Relaxed surfaces of Cs3AlGa2Te6 (I4/mcm)

Miller indices refer to the conventional cell with roughly a = 9.1 Å, c = 21.4 Å. A slab's termination, or an adsorbate's site, needn't be the most stable one. Unless it was free, the lattice is the bulk crystal's, which may come from another functional.

A (110) slab with H2O added as an adsorbate (Al4Cs12Ga8H2OTe24), relaxed in r2SCAN+rVV10 with the first 30 atoms held:
51
Lattice="12.4684 0 0 -5.9065 10.9806 0 0 0 29.1718" pbc="T T F"
Cs 10.939 0.915 7.178
Cs 4.81 4.575 7.178
Cs -1.313 8.235 7.152
Te 4.706 0.914 8.169
Te -1.425 4.576 8.169
Te 4.921 8.235 8.179
Al 6.234 0.001 10.146
Te 8.761 0.786 10.139
Te 0.646 1.049 10.137
Te 2.635 4.441 10.137
Te 6.988 4.704 10.139
Al -2.953 5.489 10.146
Te -3.479 8.096 10.13
Te 0.854 8.375 10.13
Ga 3.176 1.837 10.153
Ga 0.105 3.654 10.153
Ga 6.458 7.313 10.154
Ga 3.385 9.158 10.154
Te 4.709 0.914 12.12
Te -1.428 4.576 12.12
Te 4.921 8.235 12.119
Cs 10.936 0.917 13.325
Cs 4.814 4.574 13.325
Cs 1.748 6.407 13.347
Cs -1.313 8.235 13.318
Cs -4.374 10.064 13.347
Cs 7.875 2.745 13.354
Te 1.64 2.745 14.553
Te 7.99 6.404 14.552
Te 1.853 10.067 14.552
Al 6.237 0.034 16.501
Ga 3.181 1.853 16.521
Ga 0.103 3.64 16.523
Al 9.514 5.462 16.502
Te -0.431 6.254 16.489
Ga 6.449 7.325 16.53
Ga 3.396 9.142 16.528
Te -2.191 10.221 16.481
Te 5.713 2.636 16.551
Te 10.038 2.859 16.55
Te 3.914 6.538 16.596
Te 5.93 9.93 16.6
Te 1.641 2.742 18.501
Te 8.016 6.383 18.495
Te 1.825 10.087 18.494
H -1.8 7.706 19.064
H -0.732 8.796 19.112
Cs 7.876 2.748 19.547
Cs 1.543 6.448 19.576
Cs -4.146 10.012 19.575
O -1.292 8.249 19.688
